Relaxed structures from a DFT study of interstitial H near the interface of monoclinic HfO2(001) on amorphous SiO2

They can include metastable forms and reference structures, such as a clean host or a free molecule. Learned potentials proposed many of the starting structures, and made any amorphous part.

A periodic cell (HHf50O178Si39, charge +1), relaxed in r2SCAN:
268
Lattice="11.4649 0 0 0.1224 11.5557 0 0 0 26.6217" pbc="T T T"
O 0.528 4.087 0.041
O 10.474 1.847 0.096
O 2.876 8.655 0.075
O 7.938 8.855 0.112
O 3.43 11.328 0.076
O 1.175 6.739 0.206
O 6.136 4.171 0.292
O 2.77 2.302 0.507
O 9.645 5.3 0.536
O 0.581 9.314 0.502
O 7.438 0.266 0.622
O 5.475 7.027 0.715
Hf 5.663 11.412 0.668
Hf 3.565 6.797 0.911
Hf 9.991 9.024 0.966
Hf 0.768 2.241 1.207
Hf 7.748 4.505 1.221
Hf 9.115 0.789 1.389
Hf 4.705 3.207 1.363
Hf 2.389 10.108 1.53
Hf 0.133 5.587 1.571
O 3.607 4.929 1.75
Hf 6.824 8 1.665
O 1.171 0.318 1.769
O 8.29 2.697 1.806
O 5.853 9.738 1.886
O 10.629 7.362 2.002
O 5.46 1.471 2.358
O 10.12 10.698 2.403
O 0.91 3.778 2.536
O 7.745 6.174 2.459
O 3.277 8.363 2.554
O 10.802 1.756 2.735
O 8.608 8.675 2.728
O 6.288 4.043 2.813
O 1.653 6.28 2.839
O 3.85 10.983 2.751
O 3.527 2.875 3.213
O 10.326 5.118 3.235
O 8.121 0.556 3.286
O 1.242 9.748 3.274
O 5.864 7.578 3.471
Hf 0.197 0.008 3.646
Hf 7.142 2.312 3.654
Hf 2.614 4.639 3.692
Hf 9.502 6.971 3.696
Hf 4.818 9.357 3.719
Hf 3.943 1.077 3.993
Hf 10.865 3.356 4.144
Hf 1.767 7.943 4.12
Hf 8.651 10.303 4.093
Hf 6.312 5.7 4.154
O 1.925 0.809 4.393
O 8.855 3.027 4.5
O 4.325 5.391 4.492
O 6.63 10.023 4.47
O 11.227 7.565 4.565
O 5.857 1.311 5.02
O 1.309 3.644 5.097
O 8.224 5.896 5.114
O 10.528 10.544 5.053
O 3.648 8.259 5.156
O 11.146 1.46 5.34
O 4.334 10.747 5.318
O 6.597 3.777 5.38
O 2.067 6.088 5.427
O 8.943 8.356 5.38
O 3.6 2.058 5.895
O 1.364 8.975 5.929
O 8.257 11.281 5.944
O 10.5 4.367 5.969
O 5.968 6.656 6.04
Hf 6.209 11.102 6.208
Hf 1.59 1.744 6.28
Hf 8.489 4.008 6.338
Hf 10.854 8.617 6.341
Hf 3.926 6.374 6.377
Hf 9.91 0.395 6.716
Hf 5.304 2.79 6.723
Hf 3.106 9.657 6.741
Hf 0.774 5.063 6.787
Hf 7.76 7.224 6.764
O 2.156 11.454 7.039
O 8.97 2.204 7.129
O 6.877 9.19 7.116
O 4.387 4.565 7.159
O 11.305 6.857 7.24
H 7.677 9.584 7.496
O 6.206 1.081 7.645
O 1.66 3.359 7.709
O 10.899 10.262 7.663
O 8.604 5.622 7.764
O 4.049 7.971 7.763
O 0.105 1.287 7.949
O 4.851 10.499 7.895
O 7.03 3.625 8
O 2.453 5.935 8.049
O 9.329 8.203 8.032
O 8.822 0.045 8.524
O 4.276 2.441 8.544
O 2.036 9.301 8.517
O 11.171 4.714 8.636
O 6.68 7.03 8.662
Hf 7.925 1.861 8.912
Hf 1.105 11.121 8.881
Hf 3.322 4.222 8.992
Hf 5.642 8.78 9.004
Hf 10.245 6.513 9.084
Hf 4.713 0.603 9.278
Hf 0.171 2.893 9.379
Hf 9.437 9.812 9.415
Hf 7.1 5.199 9.455
Hf 2.495 7.555 9.475
O 2.727 0.247 9.661
O 7.402 9.541 9.692
O 9.646 2.433 9.864
O 5.101 4.883 9.878
O 0.539 7.103 9.934
O 6.599 0.827 10.246
O 11.307 10.131 10.229
O 2.035 3.176 10.306
O 8.973 5.385 10.405
O 4.449 7.728 10.403
O 0.476 0.993 10.549
O 7.343 3.284 10.54
O 5.137 10.221 10.517
O 2.842 5.604 10.657
O 9.709 7.934 10.728
O 4.333 1.611 11.064
O 2.132 8.823 11.132
O 8.991 10.944 11.149
O 11.261 3.86 11.265
Hf 2.33 1.206 11.533
O 6.722 6.1 11.527
Hf 9.225 3.618 11.603
Hf 7.071 10.461 11.6
Hf 4.718 5.891 11.668
Hf 0.135 8.244 11.742
Hf 6.142 2.185 11.803
Hf 3.873 9.458 11.933
Hf 10.777 11.538 11.858
Hf 1.56 4.582 12.056
O 7.519 8.745 12.338
Hf 8.42 7.019 12.392
O 3.042 11.137 12.351
O 5.016 3.842 12.505
O 1.476 6.864 12.598
O 11.008 9.827 12.724
O 9.653 1.656 12.8
O 2.551 2.877 12.848
O 7.229 0.66 12.874
O 4.026 7.686 13.014
O 0.724 0.656 13.149
O 7.616 3.064 13.054
O 9.356 4.93 13.099
O 5.479 10.498 13.089
O 10.493 7.057 13.171
O 3.293 5.374 13.301
O 4.788 1.577 13.604
Si 4.003 3.081 13.562
Si 2.729 6.871 13.62
Si 8.263 1.699 13.658
O 0.476 4.763 13.67
Si 10.591 5.573 13.956
Si 5.051 0.032 14.255
O 1.619 9.824 14.271
O 8.086 6.94 14.357
Si 0.864 11.298 14.479
O 3.875 3.481 15.074
O 2.31 7.407 15.09
O 3.95 11.001 15.09
O 10.813 11.052 15.051
O 8.219 1.671 15.278
O 6.161 0.242 15.392
O 8.962 9.146 15.51
O 10.406 5.391 15.552
Si 1.611 8.803 15.551
O 1.562 0.426 15.715
Si 8.242 7.694 15.763
O 11.52 8.656 15.939
Si 10.351 9.799 15.992
Si 6.904 1.387 16.245
Si 2.929 11.122 16.325
O 6.012 2.744 16.42
O 6.779 7.869 16.401
Si 4.616 3.585 16.496
O 4.786 5.168 16.747
O 2.438 9.607 16.704
O 9.066 6.952 16.975
Si 10.273 5.884 17.088
O 3.557 2.986 17.546
O 10.219 10.348 17.486
O 3.458 0.334 17.573
O 0.189 6.582 17.562
O 4.588 7.717 17.649
O 7.211 0.791 17.713
Si 6.098 8.326 17.779
Si 4.226 6.152 17.917
O 6.332 9.914 17.86
O 2.648 5.989 18.121
O 10.018 4.73 18.239
Si 3.101 1.697 18.391
O 1.522 1.697 18.695
Si 7.039 11.086 18.724
Si 1.234 6.38 18.774
Si 10.071 10.594 19.064
O 5.019 5.655 19.234
O 6.679 7.703 19.174
O 10.753 0.38 19.447
O 8.476 10.693 19.38
O 1.376 7.734 19.625
O 3.99 1.736 19.72
Si 10.729 4.402 19.696
O 0.676 5.199 19.726
Si 0.397 1.478 19.847
O 10.769 9.381 19.886
O 5.948 11.376 19.877
O 11.034 2.849 19.971
Si 6.172 6.437 20.045
O 7.417 5.467 20.331
Si 0.748 8.932 20.481
O 1.829 10.151 20.455
Si 4.833 0.783 20.705
O 9.825 4.872 20.959
O 1.192 1.024 21.21
O 5.866 1.702 21.529
O 5.481 6.824 21.473
O 3.688 -0.001 21.581
Si 8.351 5.019 21.571
Si 2.202 11.257 21.595
O 5.238 4.191 21.968
O 0.551 8.493 22.036
O 7.768 3.597 22.158
Si 6.266 3.003 22.372
Si 5.04 5.696 22.545
O 8.306 6.186 22.723
O 1.707 10.623 23.03
O 3.542 5.816 23.078
Si 0.742 9.338 23.399
O 6.063 2.494 23.91
O 5.99 5.822 23.854
Si 7.381 6.593 24.006
O 10.771 9.806 23.96
O 10.114 0.701 24.323
O 1.695 4.69 24.347
O 7.104 8.158 24.269
O 11.222 2.99 24.404
Si 3.21 5.178 24.536
O 8.268 10.413 24.497
O 3.522 1.437 24.575
O 1.329 8.398 24.582
O 10.693 5.504 24.755
Si 9.798 10.765 24.797
Si 4.801 2.437 24.89
O 4.122 3.893 24.943
Si 0.321 4.363 25.05
Si 11.074 1.618 25.194
O 8.121 6.018 25.343
Si 7.264 9.413 25.292
O 1.111 1.082 25.669
O 3.443 6.236 25.68
O 5.93 10.198 25.719
Si 9.673 6.212 25.78
Si 2.747 1.101 25.961
O 10.129 7.723 26.009
Si 1.376 8.219 26.178
O 5.204 1.832 26.365
O 9.963 10.775 26.422

A periodic cell (HHf50O178Si39, net moment 1 μB), relaxed in r2SCAN:
268
Lattice="11.4649 0 0 0.1224 11.5557 0 0 0 26.6217" pbc="T T T"
O 0.516 4.077 0.049
O 10.469 1.835 0.105
O 2.861 8.637 0.087
O 7.92 8.834 0.118
O 3.423 11.313 0.076
O 1.153 6.726 0.199
O 6.134 4.154 0.289
O 2.757 2.288 0.507
O 9.63 5.293 0.533
O 0.568 9.304 0.508
O 7.429 0.242 0.643
Hf 5.651 11.399 0.694
O 5.444 6.998 0.759
Hf 3.532 6.775 0.945
Hf 9.976 9.014 0.98
Hf 0.76 2.232 1.219
Hf 7.737 4.489 1.234
Hf 9.103 0.784 1.411
Hf 4.708 3.19 1.379
Hf 2.386 10.093 1.541
Hf 0.115 5.581 1.583
O 3.584 4.893 1.739
Hf 6.808 7.979 1.683
O 1.165 0.306 1.763
O 8.29 2.687 1.811
O 5.83 9.713 1.882
O 10.614 7.354 2.006
O 5.455 1.446 2.36
O 10.111 10.684 2.406
O 0.894 3.772 2.54
O 7.735 6.158 2.465
O 3.272 8.348 2.563
O 10.798 1.746 2.74
O 8.595 8.668 2.732
O 6.273 4.022 2.808
O 1.657 6.273 2.82
O 3.844 10.966 2.754
O 3.527 2.855 3.225
O 10.313 5.118 3.238
O 8.136 0.561 3.307
O 1.232 9.732 3.27
O 5.878 7.579 3.504
Hf 0.32 11.553 3.644
Hf 7.13 2.303 3.689
Hf 2.602 4.618 3.695
Hf 9.476 6.97 3.719
Hf 4.81 9.339 3.735
Hf 3.951 1.052 4.014
Hf 1.752 7.927 4.133
Hf 8.649 10.296 4.111
Hf 10.839 3.358 4.156
Hf 6.304 5.677 4.176
O 1.914 0.788 4.389
O 6.633 10.038 4.439
O 8.845 3.033 4.513
O 4.303 5.399 4.459
O 11.209 7.557 4.572
O 5.848 1.3 5.029
O 1.296 3.628 5.099
O 8.208 5.926 5.122
O 10.54 10.556 5.058
O 3.627 8.24 5.16
O 11.133 1.465 5.336
O 4.334 10.715 5.327
O 6.587 3.769 5.356
O 2.044 6.069 5.413
O 8.94 8.389 5.383
O 3.569 2.019 5.891
O 1.341 8.971 5.926
O 10.487 4.371 5.972
O 8.265 11.271 5.968
O 5.938 6.567 6.063
Hf 1.587 1.73 6.282
Hf 6.227 10.96 6.266
Hf 8.466 4.055 6.371
Hf 3.91 6.34 6.378
Hf 10.836 8.608 6.359
Hf 9.918 0.423 6.678
Hf 5.311 2.73 6.706
Hf 3.092 9.637 6.748
Hf 0.774 5.038 6.79
Hf 7.682 7.334 6.793
O 2.109 11.433 7.033
O 8.938 2.215 7.131
O 4.292 4.495 7.095
O 6.697 9.124 7.079
O 11.322 6.838 7.234
O 6.228 1.013 7.666
O 1.633 3.32 7.714
O 10.82 10.281 7.687
O 8.592 5.664 7.773
O 4.002 7.943 7.771
O 6.842 3.662 7.926
O 4.762 10.513 7.918
O 0.05 1.265 7.965
O 2.433 5.905 8.049
O 9.362 8.165 8.035
H 7.957 11.274 8.325
O 8.715 0.053 8.547
O 4.272 2.407 8.53
O 1.993 9.282 8.508
O 11.149 4.68 8.633
O 6.698 7.049 8.692
Hf 7.888 2.084 8.922
Hf 5.678 8.796 8.934
Hf 1.103 11.109 8.883
Hf 3.33 4.192 8.975
Hf 10.25 6.476 9.067
Hf 4.728 0.591 9.286
Hf 0.156 2.868 9.402
Hf 7.144 5.174 9.431
Hf 2.508 7.537 9.461
Hf 9.46 9.687 9.451
O 2.724 0.236 9.66
O 7.42 9.591 9.666
O 5.093 4.884 9.847
O 0.533 7.097 9.936
O 9.661 2.35 9.962
O 11.319 10.114 10.231
O 6.623 0.867 10.253
O 2.029 3.164 10.305
O 4.448 7.728 10.391
O 9.004 5.423 10.471
O 5.169 10.226 10.506
O 0.491 0.975 10.555
O 7.304 3.352 10.587
O 2.829 5.598 10.643
O 9.707 7.962 10.711
O 4.33 1.613 11.067
O 2.143 8.821 11.118
O 9.01 10.92 11.143
O 11.266 3.865 11.277
Hf 2.343 1.187 11.533
O 6.723 6.103 11.544
Hf 9.228 3.629 11.616
Hf 4.732 5.891 11.625
Hf 7.085 10.471 11.588
Hf 0.164 8.251 11.733
Hf 6.148 2.166 11.814
Hf 3.897 9.441 11.902
Hf 10.774 11.545 11.851
Hf 1.577 4.575 12.041
O 7.532 8.741 12.31
O 3.058 11.117 12.348
Hf 8.418 7.007 12.374
O 5.023 3.834 12.501
O 1.488 6.882 12.604
O 11.024 9.831 12.722
O 9.676 1.634 12.842
O 2.554 2.869 12.848
O 7.247 0.638 12.897
O 4.04 7.698 13.017
O 7.633 3.043 13.062
O 9.372 4.901 13.143
O 10.497 7.044 13.142
O 5.49 10.486 13.088
O 0.737 0.646 13.151
O 3.307 5.377 13.282
Si 4.009 3.077 13.549
O 4.792 1.567 13.611
Si 2.75 6.872 13.61
Si 8.277 1.682 13.671
O 0.507 4.772 13.672
Si 10.617 5.574 13.949
Si 5.053 0.018 14.248
O 1.624 9.809 14.272
O 8.086 6.936 14.351
Si 0.866 11.281 14.47
O 3.878 3.477 15.065
O 2.329 7.392 15.092
O 3.955 10.984 15.091
O 10.819 11.034 15.059
O 8.216 1.662 15.296
O 6.152 0.23 15.4
Si 1.619 8.783 15.544
O 8.963 9.133 15.526
O 10.45 5.418 15.555
O 1.562 0.409 15.713
Si 8.236 7.681 15.757
O 11.525 8.631 15.929
Si 10.36 9.778 15.99
Si 6.897 1.375 16.248
Si 2.928 11.103 16.317
O 6.004 2.731 16.433
O 6.773 7.86 16.4
Si 4.607 3.571 16.489
O 2.437 9.59 16.704
O 4.775 5.153 16.755
O 9.047 6.93 16.977
Si 10.274 5.888 17.089
O 3.542 2.968 17.534
O 10.239 10.321 17.492
O 3.451 0.312 17.573
O 0.166 6.608 17.602
O 4.579 7.703 17.647
O 7.203 0.778 17.719
Si 6.09 8.312 17.776
Si 4.21 6.14 17.916
O 6.321 9.899 17.867
O 2.632 5.98 18.121
O 10.025 4.718 18.23
Si 3.095 1.679 18.381
O 1.517 1.683 18.696
Si 7.035 11.071 18.724
Si 1.226 6.378 18.791
Si 10.074 10.576 19.064
O 4.996 5.646 19.24
O 6.665 7.686 19.174
O 8.476 10.672 19.372
O 10.747 0.367 19.453
O 3.99 1.722 19.709
Si 10.722 4.392 19.692
O 0.668 5.191 19.737
O 1.39 7.723 19.653
Si 0.392 1.467 19.847
O 10.771 9.367 19.895
O 5.951 11.362 19.887
O 11.028 2.838 19.967
Si 6.152 6.424 20.047
O 7.396 5.451 20.328
Si 0.75 8.925 20.495
O 1.827 10.147 20.462
Si 4.832 0.776 20.702
O 9.807 4.859 20.949
O 1.187 1.02 21.212
O 5.861 1.703 21.521
O 5.464 6.815 21.474
Si 8.336 5.013 21.568
Si 2.199 11.255 21.602
O 3.807 11.554 21.582
O 5.221 4.184 21.973
O 0.551 8.491 22.049
O 7.753 3.596 22.164
Si 6.251 2.998 22.379
Si 5.026 5.689 22.555
O 8.293 6.191 22.708
O 1.705 10.621 23.035
O 3.532 5.815 23.094
Si 0.738 9.338 23.412
O 6.049 2.479 23.91
O 5.988 5.814 23.851
Si 7.376 6.594 24.002
O 10.764 9.81 23.957
O 10.097 0.696 24.332
O 7.087 8.155 24.268
O 11.214 2.98 24.412
O 1.688 4.679 24.355
O 8.26 10.397 24.502
O 3.512 1.428 24.581
Si 3.201 5.172 24.554
O 1.323 8.399 24.59
O 10.687 5.495 24.756
Si 9.787 10.758 24.807
Si 4.79 2.426 24.901
O 4.118 3.885 24.938
Si 0.312 4.353 25.061
Si 11.066 1.607 25.204
O 8.12 6.013 25.328
Si 7.25 9.405 25.304
O 1.102 1.06 25.659
O 3.434 6.226 25.698
O 5.921 10.196 25.723
Si 9.667 6.208 25.783
Si 2.735 1.085 25.968
O 10.119 7.72 26.005
Si 1.361 8.209 26.189
O 5.196 1.82 26.37
O 9.953 10.762 26.426

A periodic cell (HHf50O178Si39, charge -1), relaxed in r2SCAN:
268
Lattice="11.4649 0 0 0.1224 11.5557 0 0 0 26.6217" pbc="T T T"
O 10.499 1.823 0.128
O 0.536 4.064 0.066
O 2.894 8.614 0.108
O 7.946 8.805 0.129
O 3.461 11.303 0.087
O 1.164 6.716 0.195
O 6.22 4.13 0.33
O 2.803 2.28 0.522
O 9.653 5.293 0.524
O 0.603 9.298 0.523
O 7.466 0.236 0.671
Hf 5.688 11.388 0.736
O 5.464 6.979 0.799
Hf 3.551 6.756 1.006
Hf 10.011 8.997 0.995
Hf 0.802 2.225 1.236
Hf 7.81 4.466 1.292
Hf 9.143 0.77 1.443
Hf 4.779 3.166 1.404
Hf 0.158 5.573 1.595
Hf 2.437 10.084 1.559
Hf 6.844 7.948 1.712
O 1.213 0.297 1.769
O 3.659 4.862 1.759
O 8.367 2.676 1.875
O 5.889 9.694 1.901
O 10.651 7.334 2.011
O 5.511 1.425 2.376
O 10.155 10.669 2.411
O 0.953 3.769 2.545
O 7.788 6.137 2.509
O 3.329 8.347 2.581
O 8.642 8.644 2.735
O 10.856 1.741 2.753
O 1.743 6.267 2.791
O 3.906 10.959 2.76
O 6.341 3.993 2.863
O 3.595 2.84 3.243
O 10.356 5.096 3.24
O 8.196 0.556 3.341
O 1.284 9.727 3.273
O 5.943 7.563 3.541
Hf 2.675 4.604 3.706
Hf 9.52 6.948 3.743
Hf 0.378 11.553 3.654
Hf 7.215 2.305 3.771
Hf 4.878 9.334 3.765
Hf 4.02 1.041 4.048
Hf 1.817 7.92 4.14
Hf 8.688 10.272 4.11
Hf 10.916 3.352 4.179
Hf 6.384 5.647 4.241
O 1.97 0.79 4.391
O 4.372 5.383 4.482
O 6.683 10.037 4.454
O 8.934 3.016 4.598
O 11.27 7.536 4.557
O 10.593 10.543 5.042
O 5.918 1.297 5.061
O 1.367 3.625 5.086
O 8.292 5.9 5.18
O 3.691 8.239 5.168
O 11.168 1.467 5.337
O 4.407 10.719 5.343
O 6.675 3.764 5.428
O 2.108 6.081 5.403
O 8.989 8.371 5.376
O 3.641 2.022 5.912
O 1.401 8.967 5.909
O 10.583 4.368 6.003
O 8.325 11.194 5.966
O 6.002 6.558 6.096
Hf 1.633 1.747 6.29
Hf 10.89 8.602 6.341
Hf 6.308 10.95 6.326
Hf 3.971 6.348 6.397
Hf 8.616 3.98 6.512
Hf 9.967 0.346 6.672
Hf 5.376 2.742 6.75
Hf 3.147 9.649 6.75
H 8.434 1.905 6.767
Hf 0.844 5.097 6.819
Hf 7.746 7.33 6.822
O 2.184 11.447 7.017
O 4.365 4.505 7.119
O 6.724 9.098 7.089
O 11.342 6.873 7.235
O 10.915 10.259 7.613
O 6.254 1.021 7.704
O 1.643 3.34 7.69
O 8.608 5.671 7.823
O 4.049 7.962 7.775
O 0.104 1.254 7.882
O 4.812 10.521 7.933
O 7.004 3.605 8.015
O 2.5 5.945 8.026
O 9.384 8.206 8.048
O 9.571 3.138 8.244
O 8.941 0.155 8.494
O 4.297 2.425 8.55
O 2.038 9.305 8.486
O 11.413 4.89 8.744
O 6.706 7.049 8.721
Hf 8.025 1.911 8.918
Hf 1.143 11.138 8.859
Hf 3.303 4.189 8.978
Hf 5.696 8.815 8.957
Hf 10.29 6.556 9.121
Hf 4.763 0.604 9.308
Hf 11.383 2.915 9.29
Hf 9.425 9.846 9.368
Hf 7.14 5.21 9.461
Hf 2.525 7.584 9.472
O 2.767 0.227 9.666
O 7.419 9.608 9.68
O 5.112 4.891 9.85
O 0.546 7.268 9.948
O 11.29 10.215 10.177
O 6.654 0.873 10.287
O 2.003 3.214 10.283
O 0.538 1.085 10.389
O 9.609 1.978 10.421
O 4.457 7.746 10.41
O 9.01 5.439 10.458
O 5.167 10.241 10.522
O 7.403 3.342 10.567
O 2.838 5.628 10.593
O 9.734 8.017 10.764
O 4.358 1.634 11.08
O 2.157 8.928 11.091
O 11.19 3.852 11.219
O 9.007 10.891 11.163
Hf 2.315 1.229 11.494
O 6.735 6.106 11.523
Hf 10.535 0.387 11.639
Hf 4.723 5.92 11.607
Hf 7.093 10.488 11.597
Hf 9.196 3.655 11.701
Hf 0.177 8.425 11.746
Hf 6.165 2.209 11.813
Hf 1.546 4.585 11.934
Hf 3.887 9.499 11.94
O 7.482 8.742 12.32
Hf 8.437 7.054 12.36
O 3.069 11.184 12.373
O 5.024 3.862 12.488
O 1.464 6.914 12.474
O 11.125 10.171 12.679
O 2.536 2.903 12.808
O 0.674 0.695 12.928
O 7.259 0.701 12.912
O 9.678 1.753 13.047
O 3.987 7.719 13.026
O 7.588 3.109 13.123
O 9.369 5.021 13.147
O 5.518 10.537 13.071
O 3.263 5.38 13.188
O 10.512 7.182 13.19
Si 3.983 3.113 13.519
Si 2.682 6.861 13.536
O 4.767 1.605 13.622
O 0.486 4.83 13.583
Si 8.228 1.747 13.759
Si 10.644 5.678 13.933
O 1.501 9.492 14.015
Si 0.587 10.976 14.004
Si 4.994 0.04 14.227
O 8.043 6.969 14.34
O 10.654 10.896 14.942
O 3.855 3.552 15.029
O 2.203 7.223 15.048
O 3.9 10.888 14.972
O 1.36 0.145 15.271
O 6.044 0.249 15.431
O 8.102 1.715 15.377
Si 1.49 8.64 15.415
O 10.521 5.496 15.544
O 8.833 9.099 15.708
Si 8.126 7.63 15.786
O 11.405 8.535 15.851
Si 10.289 9.73 15.981
Si 2.707 11.027 16.038
Si 6.781 1.379 16.297
O 6.644 7.789 16.401
O 5.873 2.716 16.517
Si 4.488 3.572 16.498
O 2.316 9.505 16.511
O 4.689 5.137 16.828
O 8.89 6.787 16.976
Si 10.209 5.871 17.08
O 3.136 0.311 17.297
O 3.36 2.955 17.471
O 10.338 10.315 17.482
O 4.446 7.709 17.645
O 11.463 6.684 17.711
O 7.111 0.759 17.755
Si 5.963 8.301 17.754
O 6.211 9.888 17.832
Si 4.078 6.151 17.933
O 2.493 5.976 18.068
Si 2.928 1.603 18.232
O 10.013 4.633 18.162
O 1.384 1.654 18.68
Si 6.98 11.011 18.71
Si 1.127 6.376 18.813
Si 10.049 10.521 19.041
O 6.536 7.704 19.168
O 4.812 5.71 19.308
O 8.437 10.562 19.281
O 10.645 0.33 19.517
O 3.926 1.507 19.485
Si 10.657 4.353 19.654
O 0.602 5.151 19.732
O 1.371 7.684 19.712
Si 0.299 1.436 19.86
O 10.736 9.32 19.901
O 5.96 11.28 19.941
O 10.939 2.808 19.997
Si 6.031 6.454 20.057
O 7.272 5.461 20.286
Si 0.714 8.903 20.516
O 1.778 10.136 20.462
Si 4.769 0.734 20.611
O 9.705 4.868 20.86
O 1.131 1.009 21.211
O 5.72 1.787 21.371
Si 8.245 5.017 21.499
O 5.422 6.858 21.515
O 3.636 0.013 21.553
Si 2.156 11.252 21.591
O 5.154 4.228 21.993
O 7.674 3.591 22.087
O 0.53 8.484 22.074
Si 6.168 3.004 22.31
Si 5.001 5.728 22.597
O 8.247 6.189 22.645
O 1.693 10.62 23.035
O 3.52 5.86 23.164
Si 0.741 9.333 23.432
O 6.015 2.412 23.821
O 5.993 5.83 23.871
Si 7.392 6.6 23.98
O 10.769 9.795 23.982
O 7.111 8.161 24.265
O 10.124 0.684 24.353
O 11.219 2.969 24.434
O 1.734 4.608 24.386
O 8.275 10.399 24.528
O 3.522 1.419 24.592
Si 3.228 5.149 24.602
O 1.356 8.407 24.605
O 10.745 5.499 24.76
Si 9.802 10.75 24.833
Si 4.816 2.399 24.891
O 4.185 3.876 24.937
Si 0.341 4.335 25.079
Si 11.089 1.595 25.229
O 8.177 6.013 25.27
Si 7.272 9.393 25.326
O 1.13 1.059 25.679
O 3.447 6.18 25.765
Si 9.705 6.209 25.773
O 5.947 10.184 25.753
Si 2.766 1.077 25.989
O 10.152 7.72 26.005
Si 1.394 8.202 26.205
O 5.247 1.809 26.358
O 9.979 10.75 26.447
